Relaxed surfaces of GeI2SrCa2 (C2/m)

Miller indices refer to the conventional cell with roughly a = 7.9 Å, b = 13.7 Å, c = 8.1 Å, beta = 109.2°. A slab's termination, or an adsorbate's site, needn't be the most stable one. Unless it was free, the lattice is the bulk crystal's, which may come from another functional.

A (001) slab (16 Ca, 8 Ge, 16 I and 8 Sr atoms), relaxed in r2SCAN+rVV10:
48
Lattice="7.9255 0 0 0 13.7265 0 0 0 30.7745" pbc="T T F"
I 0.881 4.657 7.91
I 0.881 9.07 7.91
I 1.876 0 8.046
Sr 2.766 6.863 9.689
Ca 2.311 2.591 9.925
Ca 2.311 11.135 9.925
Sr 7.029 0 9.969
Ca 6.615 4.353 10.144
Ca 6.615 9.373 10.144
Ge 3.982 4.526 11.353
Ge 3.982 9.201 11.353
I 4.039 0 11.626
Ge 0.006 2.329 11.678
Ge 0.006 11.397 11.678
I 0.078 6.863 11.754
Ca 5.39 2.565 13.027
Ca 5.39 11.161 13.027
Ca 1.604 4.285 13.061
Sr 4.97 6.863 13.064
Ca 1.604 9.441 13.061
Sr 1.134 0 13.285
I 2.504 6.863 15.257
I 2.739 2.244 15.36
I 6.377 4.62 15.414
I 6.377 9.107 15.414
I 2.739 11.483 15.36
I 6.612 0 15.517
Sr 0.057 6.863 17.49
Sr 4.146 0 17.71
Ca 7.511 2.578 17.714
Ca 3.726 4.298 17.748
Ca 3.726 9.429 17.748
Ca 7.511 11.149 17.714
I 1.113 0 19.02
Ge 1.185 4.534 19.097
I 5.077 6.863 19.149
Ge 1.185 9.193 19.097
Ge 5.134 2.337 19.421
Ge 5.134 11.389 19.421
Ca 2.501 2.51 20.63
Ca 2.501 11.217 20.63
Ca 6.805 4.272 20.849
Sr 2.087 6.863 20.805
Ca 6.805 9.454 20.849
Sr 6.349 0 21.086
I 7.24 6.863 22.728
I 0.31 2.206 22.864
I 0.31 11.52 22.864

A (001) slab with CO added as an adsorbate (1 C, 16 Ca, 8 Ge, 16 I, 1 O and 8 Sr atoms), relaxed in r2SCAN+rVV10 with the first 27 atoms held:
50
Lattice="7.9255 0 0 0 13.7265 0 0 0 30.7745" pbc="T T F"
I 0.881 4.657 6.66
I 0.881 9.07 6.66
I 1.876 0 6.796
Sr 2.766 6.863 8.439
Sr 7.029 0 8.719
Ca 2.311 2.591 8.675
Ca 2.311 11.135 8.675
Ca 6.615 4.353 8.894
Ca 6.615 9.373 8.894
Ge 3.982 4.526 10.103
Ge 3.982 9.201 10.103
I 4.039 0 10.376
Ge 0.006 2.329 10.428
Ge 0.006 11.397 10.428
I 0.078 6.863 10.504
Ca 5.39 2.565 11.777
Ca 1.604 4.285 11.811
Sr 4.97 6.863 11.814
Ca 1.604 9.441 11.811
Ca 5.39 11.161 11.777
Sr 1.134 0 12.035
I 2.504 6.863 14.007
I 2.739 2.244 14.11
I 2.739 11.483 14.11
I 6.377 4.62 14.164
I 6.377 9.107 14.164
I 6.612 0 14.267
Sr 0.119 6.894 16.258
Ca 3.621 4.318 16.406
Sr 4.14 0.017 16.502
Ca 7.442 2.618 16.482
Ca 3.756 9.475 16.506
Ca 7.572 11.082 16.501
I 5.111 6.894 17.676
I 1.057 13.702 17.723
Ge 1.146 4.515 17.819
Ge 1.27 9.146 17.911
Ge 5.188 11.426 18.199
Ge 5.01 2.445 18.263
Ca 2.274 2.412 19.401
Ca 2.556 11.19 19.421
Sr 2.32 6.653 19.621
Ca 6.904 9.462 19.648
Ca 6.707 4.446 19.653
Sr 6.338 0.035 19.885
C 3.908 4.02 19.867
O 4.505 5.001 20.289
I 7.493 6.954 21.509
I 0.362 11.621 21.623
I 0.1 2.306 21.663

A (001) slab with CO added as an adsorbate (1 C, 16 Ca, 8 Ge, 16 I, 1 O and 8 Sr atoms), relaxed in r2SCAN+rVV10 with the first 27 atoms held:
50
Lattice="7.9255 0 0 0 13.7265 0 0 0 30.7745" pbc="T T F"
I 0.881 4.657 6.66
I 0.881 9.07 6.66
I 1.876 0 6.796
Sr 2.766 6.863 8.439
Sr 7.029 0 8.719
Ca 2.311 2.591 8.675
Ca 2.311 11.135 8.675
Ca 6.615 4.353 8.894
Ca 6.615 9.373 8.894
Ge 3.982 4.526 10.103
Ge 3.982 9.201 10.103
I 4.039 0 10.376
Ge 0.006 2.329 10.428
Ge 0.006 11.397 10.428
I 0.078 6.863 10.504
Ca 5.39 2.565 11.777
Ca 1.604 4.285 11.811
Sr 4.97 6.863 11.814
Ca 1.604 9.441 11.811
Ca 5.39 11.161 11.777
Sr 1.134 0 12.035
I 2.504 6.863 14.007
I 2.739 2.244 14.11
I 2.739 11.483 14.11
I 6.377 4.62 14.164
I 6.377 9.107 14.164
I 6.612 0 14.267
Sr 0.085 6.846 16.288
Ca 7.681 2.639 16.381
Ca 3.751 4.386 16.403
Sr 4.082 13.659 16.401
Ca 7.481 11.164 16.511
Ca 3.717 9.447 16.555
I 1.039 0.022 17.813
Ge 5.213 2.406 17.943
Ge 1.31 4.509 17.864
I 5.1 6.876 17.92
Ge 1.169 9.203 17.873
Ge 5.091 11.445 18.218
Ca 2.437 11.249 19.422
Ca 2.588 2.404 19.455
Sr 2.12 6.866 19.592
Ca 6.787 9.467 19.634
Ca 6.882 4.257 19.667
C 5.151 2.661 19.986
Sr 6.173 0.049 20.051
O 4.461 1.819 20.677
I 7.297 6.895 21.492
I 0.416 2.13 21.619
I 0.232 11.512 21.652

A (001) slab with CO added as an adsorbate (1 C, 16 Ca, 8 Ge, 16 I, 1 O and 8 Sr atoms), relaxed in r2SCAN+rVV10 with the first 27 atoms held:
50
Lattice="7.9255 0 0 0 13.7265 0 0 0 30.7745" pbc="T T F"
I 0.881 4.657 6.66
I 0.881 9.07 6.66
I 1.876 0 6.796
Sr 2.766 6.863 8.439
Sr 7.029 0 8.719
Ca 2.311 2.591 8.675
Ca 2.311 11.135 8.675
Ca 6.615 4.353 8.894
Ca 6.615 9.373 8.894
Ge 3.982 4.526 10.103
Ge 3.982 9.201 10.103
I 4.039 0 10.376
Ge 0.006 2.329 10.428
Ge 0.006 11.397 10.428
I 0.078 6.863 10.504
Ca 5.39 2.565 11.777
Ca 1.604 4.285 11.811
Sr 4.97 6.863 11.814
Ca 1.604 9.441 11.811
Ca 5.39 11.161 11.777
Sr 1.134 0 12.035
I 2.504 6.863 14.007
I 2.739 2.244 14.11
I 2.739 11.483 14.11
I 6.377 4.62 14.164
I 6.377 9.107 14.164
I 6.612 0 14.267
Sr 0.049 6.894 16.232
Ca 7.553 11.145 16.447
Ca 7.49 2.572 16.475
Ca 3.676 4.281 16.513
Ca 3.759 9.419 16.493
Sr 4.168 13.702 16.462
I 1.15 0.003 17.739
Ge 1.135 4.557 17.819
Ge 1.222 9.199 17.843
I 5.069 6.825 17.894
Ge 5.178 11.379 18.138
Ge 5.085 2.304 18.253
Ca 2.388 2.529 19.413
Ca 2.561 11.216 19.384
Ca 6.786 4.31 19.619
Sr 2.079 6.862 19.554
Ca 6.849 9.476 19.601
Sr 6.456 13.679 19.851
C 4.043 1.41 20.812
O 4.711 0.737 21.498
I 7.234 6.894 21.479
I 0.208 2.302 21.636
I 0.397 11.5 21.625

A (001) slab (16 Ca, 8 Ge, 16 I and 8 Sr atoms), relaxed in HSE06+D4 with the first 27 atoms held:
48
Lattice="7.9255 0 0 0 13.7265 0 0 0 30.7745" pbc="T T F"
I 0.881 4.657 6.66
I 0.881 9.07 6.66
I 1.876 0 6.796
Sr 2.766 6.863 8.439
Sr 7.029 0 8.719
Ca 2.311 2.591 8.675
Ca 2.311 11.135 8.675
Ca 6.615 4.353 8.894
Ca 6.615 9.373 8.894
Ge 3.982 4.526 10.103
Ge 3.982 9.201 10.103
I 4.039 0 10.376
Ge 0.006 2.329 10.428
Ge 0.006 11.397 10.428
I 0.078 6.863 10.504
Ca 5.39 2.565 11.777
Ca 1.604 4.285 11.811
Sr 4.97 6.863 11.814
Ca 1.604 9.441 11.811
Ca 5.39 11.161 11.777
Sr 1.134 0 12.035
I 2.504 6.863 14.007
I 2.739 2.244 14.11
I 2.739 11.483 14.11
I 6.377 4.62 14.164
I 6.377 9.107 14.164
I 6.612 0 14.267
Sr 0.124 6.863 16.285
Sr 4.179 0 16.435
Ca 7.567 2.593 16.44
Ca 7.567 11.133 16.44
Ca 3.774 4.297 16.491
Ca 3.774 9.429 16.491
I 1.151 0 17.731
Ge 1.236 4.531 17.846
I 5.093 6.863 17.834
Ge 1.236 9.196 17.846
Ge 5.181 2.332 18.148
Ge 5.181 11.394 18.148
Ca 2.552 2.511 19.371
Ca 2.552 11.215 19.371
Sr 2.123 6.863 19.538
Ca 6.854 4.248 19.582
Ca 6.854 9.479 19.582
Sr 6.4 0 19.793
I 7.233 6.863 21.42
I 0.365 2.187 21.591
I 0.365 11.54 21.591

A (001) slab with CO added as an adsorbate (1 C, 16 Ca, 8 Ge, 16 I, 1 O and 8 Sr atoms), relaxed in HSE06+D4 with the first 27 atoms held:
50
Lattice="7.9255 0 0 0 13.7265 0 0 0 30.7745" pbc="T T F"
I 0.881 4.657 6.66
I 0.881 9.07 6.66
I 1.876 0 6.796
Sr 2.766 6.863 8.439
Sr 7.029 0 8.719
Ca 2.311 2.591 8.675
Ca 2.311 11.135 8.675
Ca 6.615 4.353 8.894
Ca 6.615 9.373 8.894
Ge 3.982 4.526 10.103
Ge 3.982 9.201 10.103
I 4.039 0 10.376
Ge 0.006 2.329 10.428
Ge 0.006 11.397 10.428
I 0.078 6.863 10.504
Ca 5.39 2.565 11.777
Ca 1.604 4.285 11.811
Sr 4.97 6.863 11.814
Ca 1.604 9.441 11.811
Ca 5.39 11.161 11.777
Sr 1.134 0 12.035
I 2.504 6.863 14.007
I 2.739 2.244 14.11
I 2.739 11.483 14.11
I 6.377 4.62 14.164
I 6.377 9.107 14.164
I 6.612 0 14.267
Sr 0.175 6.884 16.297
Ca 3.652 4.289 16.399
Sr 4.169 0.017 16.489
Ca 7.474 2.626 16.456
Ca 3.798 9.48 16.49
Ca 7.617 11.071 16.473
I 5.119 6.875 17.616
I 1.081 13.708 17.669
Ge 1.186 4.499 17.811
Ge 1.317 9.151 17.899
Ge 5.234 11.429 18.167
Ge 5.042 2.425 18.257
Ca 2.305 2.389 19.383
Ca 2.612 11.186 19.401
Ca 6.767 4.425 19.623
Sr 2.349 6.665 19.577
Ca 6.948 9.482 19.626
Sr 6.372 0.032 19.849
C 3.984 3.958 19.853
O 4.571 4.938 20.266
I 7.52 6.959 21.444
I 0.133 2.281 21.632
I 0.419 11.646 21.579
